Relaxed structures from a DFT study of Ga on Si's site at the 30° Shockley partial in Si (Fd-3m)

They can include metastable forms and reference structures, such as a clean host or a free molecule. Learned potentials proposed many of the starting structures, and made any amorphous part.

The defect in the dipole's cell (GaSi575, charge -1), relaxed in r2SCAN:
576
Lattice="20.5541 -18.8822 0.9265 19.5229 18.8822 -0.7957 0 0 15.3992" pbc="T T T"
Si 11.992 9.028 -0.315
Si 27.567 9.822 -0.268
Si 25.384 6.67 -0.177
Si 25.361 9.018 -0.186
Si 14.232 9.81 -0.201
Si 14.256 12.178 -0.18
Si 16.551 3.531 -0.084
Si 23.23 3.528 -0.071
Si 16.5 5.887 -0.15
Si 23.174 5.88 -0.125
Si 18.726 6.667 -0.123
Si 18.706 9.023 -0.138
Si 20.93 9.806 -0.135
Si 20.938 12.163 -0.107
Si 23.158 12.949 -0.133
Si 16.499 12.953 -0.116
Si 23.193 15.305 -0.068
Si 21.021 2.74 -0.045
Si 16.557 15.313 -0.044
Si 18.8 16.106 -0.019
Si 12.38 -0.413 0.14
Si 18.917 -0.398 0.082
Si 14.551 0.387 0.068
Si 21.122 0.385 0.062
Si 12.422 -2.78 0.265
Si 25.764 -2.741 0.255
Si 28.087 -6.663 0.408
Si 10.288 -6.037 0.433
Si 10.284 -3.729 0.434
Si 30.328 -5.853 0.523
Si 30.324 -3.475 0.457
Si 8.048 -6.729 0.553
Si 5.877 -2.774 0.669
Si 32.59 -2.724 0.829
Si 5.952 -0.392 0.847
Si 3.788 0.41 0.938
Si 39.551 -0.408 1.064
Si 37.359 0.396 1.113
Si 4.064 2.764 1.161
Si 6.332 3.53 1.243
Si 32.807 -0.378 1.27
Si 6.376 5.894 1.32
Si 33.11 3.603 1.427
Si 33.13 5.943 1.474
Si 8.626 6.647 1.52
Si 30.9 2.868 1.641
Si 28.699 6.713 1.603
Si 28.687 9.051 1.628
Si 10.878 9.832 1.588
Si 9.185 -0.626 1.714
Si 10.95 2.693 1.68
Si 13.136 5.878 1.682
Si 26.499 5.904 1.743
Si 15.356 9.03 1.738
Si 24.253 9.8 1.748
Si 13.174 3.515 1.762
Si 26.546 3.556 1.791
Si 19.843 5.88 1.811
Si 15.367 6.667 1.759
Si 22.06 6.663 1.801
Si 22.037 9.016 1.787
Si 17.589 9.809 1.784
Si 24.253 12.148 1.773
Si 17.605 12.169 1.812
Si 19.836 12.953 1.828
Si 24.467 0.388 1.947
Si 17.68 2.743 1.864
Si 24.35 2.744 1.856
Si 19.898 3.525 1.869
Si 19.887 15.311 1.898
Si 22.112 16.108 1.881
Si 15.597 -0.402 2.042
Si 22.265 -0.399 1.987
Si 28.805 -0.373 1.96
Si 11.245 0.366 2.036
Si 17.802 0.39 2.004
Si 17.963 -16.117 2.091
Si 20.188 -15.32 2.075
Si 20.239 -12.962 2.148
Si 20.18 -3.535 2.115
Si 15.726 -2.755 2.128
Si 22.397 -2.752 2.121
Si 15.819 -12.16 2.2
Si 22.468 -12.178 2.166
Si 15.821 -9.811 2.227
Si 22.487 -9.818 2.197
Si 18.037 -9.027 2.191
Si 24.719 -9.038 2.246
Si 18.016 -6.674 2.179
Si 24.71 -6.676 2.225
Si 13.57 -5.907 2.241
Si 20.233 -5.89 2.171
Si 13.527 -3.554 2.191
Si 26.903 -3.523 2.224
Si 11.387 -9.067 2.345
Si 26.941 -5.888 2.305
Si 9.17 -2.885 2.326
Si 29.127 -2.701 2.306
Si 30.876 0.609 2.261
Si 29.201 -9.853 2.406
Si 11.375 -6.729 2.369
Si 31.452 -6.672 2.474
Si 6.942 -5.957 2.497
Si 6.961 -3.619 2.544
Si 33.699 -5.906 2.664
Si 33.741 -3.54 2.735
Si 7.257 0.365 2.695
Si 36.01 -2.775 2.815
Si 2.717 -0.406 2.856
Si 0.527 0.399 2.907
Si 36.285 -0.418 3.031
Si 34.117 0.38 3.118
Si 7.477 2.706 3.15
Si 34.195 2.761 3.301
Si 32.025 6.713 3.42
Si 9.748 3.432 3.537
Si 29.79 3.712 3.536
Si 9.753 5.824 3.479
Si 29.785 6.021 3.54
Si 11.994 9.024 3.539
Si 11.989 6.645 3.582
Si 27.581 9.809 3.581
Si 14.317 2.734 3.729
Si 27.649 2.768 3.715
Si 16.494 5.883 3.701
Si 23.181 5.883 3.724
Si 18.72 6.665 3.728
Si 25.389 6.681 3.674
Si 18.705 9.022 3.711
Si 25.365 9.029 3.665
Si 14.231 9.813 3.652
Si 20.93 9.808 3.714
Si 14.252 12.183 3.676
Si 20.944 12.165 3.741
Si 16.495 12.954 3.74
Si 23.166 12.953 3.713
Si 21.026 2.742 3.804
Si 16.543 3.525 3.768
Si 23.234 3.528 3.778
Si 16.547 15.315 3.815
Si 23.215 15.31 3.776
Si 18.787 16.106 3.837
Si 18.951 -0.396 3.923
Si 25.521 -0.396 3.921
Si 14.437 0.384 3.948
Si 21.154 0.388 3.905
Si 27.697 0.398 3.86
Si 21.275 -16.115 3.992
Si 16.88 -15.317 4.039
Si 23.517 -15.321 4.019
Si 19.057 -2.75 4.029
Si 12.225 -0.431 4.046
Si 16.915 -12.96 4.107
Si 23.575 -12.961 4.094
Si 19.135 -12.173 4.082
Si 19.145 -9.816 4.113
Si 21.369 -9.032 4.118
Si 21.351 -6.675 4.105
Si 16.902 -5.893 4.105
Si 23.577 -5.896 4.134
Si 16.849 -3.541 4.053
Si 23.527 -3.539 4.07
Si 12.415 -2.776 4.122
Si 25.747 -2.744 4.112
Si 25.818 -12.186 4.161
Si 12.507 -9.838 4.241
Si 25.844 -9.818 4.185
Si 14.712 -9.031 4.162
Si 14.693 -6.682 4.154
Si 28.085 -9.038 4.303
Si 28.093 -6.658 4.257
Si 10.244 -5.916 4.29
Si 10.225 -3.556 4.298
Si 30.339 -3.45 4.295
Si 8.045 -6.727 4.404
Si 30.332 -5.84 4.355
Si 5.919 -2.792 4.511
Si 6.134 -0.43 4.633
Si 32.627 -2.735 4.658
Si 3.927 0.392 4.74
Si 30.931 0.61 4.716
Si 32.985 -0.403 5.021
Si 39.493 -0.407 4.951
Si 37.3 0.395 5.014
Si 4.084 2.757 5
Si 6.347 3.521 5.076
Si 33.132 3.609 5.249
Si 6.385 5.889 5.16
Si 33.138 5.947 5.32
Si 30.93 2.864 5.368
Si 8.632 6.647 5.365
Si 10.876 9.843 5.434
Si 10.922 2.679 5.546
Si 13.128 5.864 5.536
Si 28.695 6.722 5.502
Si 28.686 9.058 5.501
Si 13.159 3.498 5.617
Si 26.543 3.547 5.641
Si 26.497 5.9 5.594
Si 15.361 6.659 5.61
Si 22.06 6.664 5.647
Si 15.356 9.023 5.586
Si 22.035 9.017 5.635
Si 17.589 9.804 5.633
Si 24.249 9.804 5.598
Si 24.247 12.15 5.628
Si 28.986 -0.353 5.705
Si 17.683 2.744 5.71
Si 24.344 2.745 5.713
Si 19.898 3.527 5.716
Si 19.843 5.882 5.659
Si 17.611 12.164 5.659
Si 19.841 12.952 5.674
Si 19.895 15.31 5.74
Si 22.124 16.108 5.721
Si 15.627 -0.402 5.847
Si 17.821 0.391 5.825
Si 24.443 0.39 5.842
Si 17.953 -16.117 5.95
Si 20.181 -15.318 5.931
Si 22.246 -0.4 5.86
Si 20.235 -12.96 6.001
Si 15.824 -12.156 6.046
Si 22.465 -12.172 6.019
Si 22.488 -9.812 6.048
Si 18.038 -9.026 6.043
Si 18.015 -6.673 6.033
Si 20.232 -5.89 6.024
Si 13.533 -3.558 6.04
Si 20.177 -3.535 5.968
Si 15.73 -2.756 5.97
Si 22.393 -2.753 5.976
Si 11.089 0.347 5.987
Si 15.823 -9.808 6.077
Si 24.722 -9.03 6.097
Si 24.717 -6.666 6.075
Si 13.575 -5.91 6.084
Si 26.92 -3.506 6.073
Si 29.158 -2.686 6.148
Si 11.387 -9.07 6.171
Si 11.378 -6.733 6.17
Si 26.952 -5.875 6.153
Si 29.202 -9.852 6.255
Si 31.444 -6.655 6.324
Si 9.143 -2.874 6.304
Si 6.935 -5.959 6.352
Si 6.943 -3.622 6.423
Si 33.691 -5.897 6.521
Si 33.729 -3.528 6.604
Si 7.091 0.394 6.649
Si 35.993 -2.765 6.675
Si 2.782 -0.404 6.651
Si 0.591 0.399 6.714
Si 36.158 -0.4 6.926
Si 9.141 -0.622 6.96
Si 33.95 0.418 7.034
Si 7.448 2.724 7.02
Si 34.158 2.781 7.161
Si 9.746 5.83 7.332
Si 32.029 6.715 7.268
Si 9.733 3.441 7.393
Si 29.85 3.547 7.373
Si 29.828 5.906 7.381
Si 11.985 6.647 7.429
Si 11.994 9.025 7.383
Si 27.566 9.825 7.432
Si 25.379 6.678 7.52
Si 25.359 9.025 7.511
Si 14.233 9.81 7.498
Si 14.258 12.178 7.52
Si 27.86 0.42 7.643
Si 14.331 2.734 7.576
Si 27.66 2.767 7.559
Si 16.55 3.531 7.616
Si 23.226 3.53 7.63
Si 16.5 5.888 7.551
Si 23.171 5.883 7.574
Si 18.725 6.667 7.578
Si 18.706 9.024 7.562
Si 20.93 9.807 7.566
Si 20.938 12.164 7.594
Si 16.501 12.953 7.583
Si 23.158 12.951 7.568
Si 23.193 15.307 7.633
Si 25.641 -0.389 7.74
Si 21.018 2.741 7.654
Si 16.56 15.313 7.656
Si 18.803 16.107 7.679
Si 21.29 -16.115 7.835
Si 12.378 -0.413 7.84
Si 18.908 -0.398 7.78
Si 14.55 0.387 7.769
Si 21.111 0.386 7.761
Si 16.861 -15.319 7.894
Si 23.53 -15.322 7.859
Si 23.582 -12.962 7.938
Si 19.131 -12.173 7.934
Si 16.841 -3.538 7.905
Si 23.537 -3.53 7.919
Si 19.049 -2.751 7.881
Si 16.908 -12.961 7.959
Si 25.824 -12.191 8.006
Si 19.146 -9.816 7.963
Si 25.847 -9.821 8.032
Si 14.707 -9.034 8.013
Si 21.371 -9.03 7.969
Si 14.683 -6.685 8.007
Si 21.358 -6.672 7.954
Si 16.893 -5.892 7.957
Si 23.584 -5.889 7.984
Si 12.422 -2.78 7.965
Si 25.764 -2.74 7.963
Si 12.493 -9.821 8.091
Si 28.09 -6.655 8.109
Si 10.288 -6.036 8.133
Si 10.284 -3.728 8.134
Si 28.085 -9.037 8.152
Si 30.326 -5.83 8.211
Si 30.326 -3.436 8.162
Si 8.047 -6.726 8.252
Si 5.878 -2.773 8.369
Si 32.601 -2.713 8.53
Si 5.952 -0.392 8.547
Si 3.788 0.41 8.638
Si 39.561 -0.408 8.758
Si 37.374 0.397 8.806
Si 4.064 2.765 8.86
Si 6.332 3.531 8.942
Si 32.827 -0.369 8.971
Si 6.377 5.896 9.019
Si 33.114 3.608 9.128
Si 33.134 5.946 9.175
Si 8.626 6.649 9.219
Si 30.905 2.876 9.341
Si 28.699 6.717 9.305
Si 28.687 9.054 9.327
Si 10.878 9.837 9.279
Si 9.185 -0.625 9.416
Si 10.95 2.693 9.381
Si 13.136 5.878 9.382
Si 26.5 5.904 9.43
Si 15.356 9.03 9.438
Si 24.253 9.8 9.449
Si 13.174 3.515 9.463
Si 26.547 3.556 9.486
Si 19.843 5.88 9.512
Si 15.367 6.668 9.46
Si 22.06 6.663 9.501
Si 22.037 9.016 9.487
Si 17.589 9.81 9.484
Si 24.253 12.148 9.474
Si 17.605 12.17 9.512
Si 19.835 12.954 9.528
Si 24.469 0.387 9.643
Si 17.68 2.743 9.564
Si 24.352 2.744 9.552
Si 19.898 3.525 9.57
Si 19.886 15.311 9.598
Si 22.112 16.108 9.581
Si 15.597 -0.401 9.742
Si 22.267 -0.398 9.673
Si 28.829 -0.359 9.651
Si 11.245 0.366 9.737
Si 17.801 0.39 9.705
Si 17.966 -16.116 9.79
Si 20.19 -15.319 9.774
Si 20.241 -12.961 9.847
Si 20.183 -3.534 9.815
Si 15.726 -2.755 9.828
Si 22.4 -2.75 9.824
Si 15.821 -12.157 9.9
Si 22.47 -12.176 9.866
Si 15.823 -9.809 9.927
Si 22.489 -9.816 9.897
Si 18.038 -9.025 9.891
Si 24.721 -9.035 9.946
Si 18.018 -6.672 9.879
Si 24.714 -6.672 9.926
Si 13.571 -5.907 9.941
Si 20.234 -5.888 9.871
Si 13.528 -3.554 9.891
Si 26.91 -3.516 9.931
Si 11.387 -9.066 10.045
Si 26.945 -5.881 10.008
Si 9.169 -2.885 10.026
Si 29.132 -2.688 10.023
Si 30.903 0.62 9.956
Si 29.201 -9.851 10.105
Si 11.375 -6.729 10.068
Si 31.452 -6.665 10.165
Si 6.942 -5.957 10.198
Si 6.961 -3.619 10.244
Si 33.699 -5.902 10.361
Si 33.742 -3.537 10.44
Si 7.256 0.366 10.396
Si 36.013 -2.772 10.513
Si 2.717 -0.405 10.557
Si 0.526 0.399 10.607
Si 36.307 -0.418 10.721
Si 34.149 0.382 10.811
Si 7.477 2.706 10.85
Si 34.199 2.763 11.004
Si 32.026 6.715 11.12
Si 9.747 3.433 11.236
Si 29.789 3.71 11.237
Si 9.752 5.825 11.178
Si 29.787 6.018 11.239
Si 11.992 9.029 11.235
Si 11.988 6.648 11.279
Si 27.582 9.808 11.282
Si 14.318 2.735 11.429
Si 27.645 2.768 11.4
Si 16.494 5.883 11.401
Si 23.183 5.88 11.423
Si 18.721 6.665 11.428
Si 25.394 6.673 11.371
Si 18.705 9.023 11.411
Si 25.367 9.022 11.363
Si 14.23 9.815 11.351
Si 20.93 9.807 11.415
Si 14.25 12.185 11.376
Si 20.944 12.165 11.441
Si 16.493 12.956 11.44
Si 23.166 12.951 11.414
Si 27.702 0.418 11.539
Si 21.029 2.741 11.502
Si 16.544 3.525 11.468
Si 23.238 3.526 11.477
Si 16.545 15.316 11.515
Si 23.215 15.309 11.477
Si 18.786 16.107 11.537
Si 18.959 -0.395 11.621
Si 25.537 -0.386 11.604
Si 14.438 0.385 11.649
Si 21.163 0.388 11.601
Si 21.275 -16.115 11.692
Si 16.881 -15.314 11.738
Si 23.517 -15.321 11.719
Si 19.059 -2.749 11.729
Si 12.226 -0.43 11.746
Si 16.918 -12.958 11.806
Si 23.575 -12.962 11.794
Si 19.137 -12.171 11.781
Si 19.147 -9.814 11.812
Si 21.37 -9.031 11.818
Si 21.354 -6.673 11.804
Si 16.904 -5.892 11.805
Si 23.579 -5.893 11.835
Si 16.851 -3.539 11.752
Si 23.539 -3.534 11.771
Si 12.415 -2.776 11.822
Si 25.76 -2.735 11.822
Si 25.818 -12.186 11.861
Si 12.509 -9.836 11.94
Si 25.844 -9.819 11.884
Si 14.713 -9.029 11.861
Si 14.694 -6.68 11.854
Si 28.085 -9.036 12.001
Si 28.096 -6.657 11.959
Si 10.245 -5.917 11.99
Si 30.338 -5.84 12.048
Si 10.225 -3.556 11.998
Si 30.34 -3.457 12.013
Si 8.045 -6.728 12.105
Si 5.918 -2.792 12.211
Si 6.131 -0.43 12.334
Si 32.627 -2.724 12.358
Si 3.924 0.392 12.442
Si 30.96 0.607 12.393
Si 33.009 -0.392 12.7
Si 39.492 -0.406 12.653
Si 37.298 0.395 12.715
Si 4.083 2.756 12.7
Si 6.346 3.52 12.776
Si 33.132 3.62 12.948
Si 6.385 5.888 12.86
Si 33.144 5.953 13.02
Si 30.944 2.851 13.055
Si 8.631 6.647 13.064
Si 10.875 9.843 13.132
Si 10.922 2.679 13.245
Si 13.127 5.868 13.235
Si 28.697 6.716 13.203
Si 28.688 9.053 13.202
Si 13.158 3.5 13.317
Si 26.549 3.54 13.34
Si 26.5 5.892 13.294
Si 15.361 6.66 13.31
Si 22.063 6.662 13.346
Si 15.354 9.024 13.286
Si 22.037 9.015 13.335
Si 17.588 9.805 13.333
Si 24.252 9.797 13.298
Si 24.249 12.145 13.327
Ga 29.009 -0.364 13.422
Si 17.686 2.744 13.41
Si 24.35 2.742 13.412
Si 19.902 3.526 13.416
Si 19.846 5.88 13.358
Si 17.609 12.165 13.358
Si 19.839 12.952 13.374
Si 19.893 15.31 13.441
Si 22.122 16.108 13.421
Si 15.633 -0.402 13.546
Si 17.828 0.392 13.525
Si 24.458 0.388 13.536
Si 17.952 -16.117 13.649
Si 20.18 -15.32 13.631
Si 22.258 -0.398 13.557
Si 20.233 -12.962 13.701
Si 15.828 -12.151 13.745
Si 22.463 -12.176 13.719
Si 22.484 -9.817 13.747
Si 18.04 -9.023 13.742
Si 18.017 -6.671 13.733
Si 20.233 -5.888 13.723
Si 13.535 -3.558 13.74
Si 20.181 -3.534 13.667
Si 15.732 -2.755 13.669
Si 22.397 -2.752 13.674
Si 11.089 0.347 13.686
Si 15.826 -9.804 13.777
Si 24.717 -9.038 13.797
Si 24.713 -6.678 13.774
Si 13.576 -5.91 13.783
Si 26.938 -3.522 13.778
Si 11.387 -9.071 13.87
Si 11.379 -6.734 13.87
Si 26.942 -5.884 13.852
Si 29.169 -2.719 13.874
Si 29.201 -9.852 13.953
Si 31.443 -6.657 14.022
Si 9.143 -2.875 14.004
Si 6.936 -5.961 14.052
Si 6.943 -3.623 14.122
Si 33.688 -5.895 14.221
Si 33.726 -3.526 14.3
Si 7.091 0.394 14.349
Si 35.99 -2.765 14.375
Si 2.778 -0.405 14.354
Si 0.585 0.398 14.418
Si 36.149 -0.4 14.629
Si 9.141 -0.623 14.659
Si 33.94 0.419 14.73
Si 7.448 2.724 14.72
Si 34.155 2.782 14.858
Si 9.745 5.83 15.032
Si 32.026 6.712 14.967
Si 9.732 3.441 15.092
Si 29.846 3.528 15.062
Si 29.829 5.891 15.081
Si 11.984 6.648 15.13
Si 14.332 2.735 15.275
Si 27.65 2.759 15.273
Si 27.836 0.421 15.359
Si 21.288 -16.116 15.535
Si 25.636 -0.386 15.452
Si 16.858 -15.32 15.594
Si 23.528 -15.324 15.559
Si 23.58 -12.964 15.638
Si 19.129 -12.174 15.634
Si 16.843 -3.538 15.604
Si 23.539 -3.533 15.617
Si 19.051 -2.751 15.58
Si 16.907 -12.961 15.658
Si 25.822 -12.194 15.705
Si 19.145 -9.817 15.663
Si 25.844 -9.825 15.732
Si 14.706 -9.035 15.712
Si 21.369 -9.032 15.669
Si 14.683 -6.685 15.707
Si 21.357 -6.674 15.654
Si 16.894 -5.892 15.656
Si 23.582 -5.892 15.682
Si 12.492 -9.824 15.791
Si 28.083 -9.042 15.852
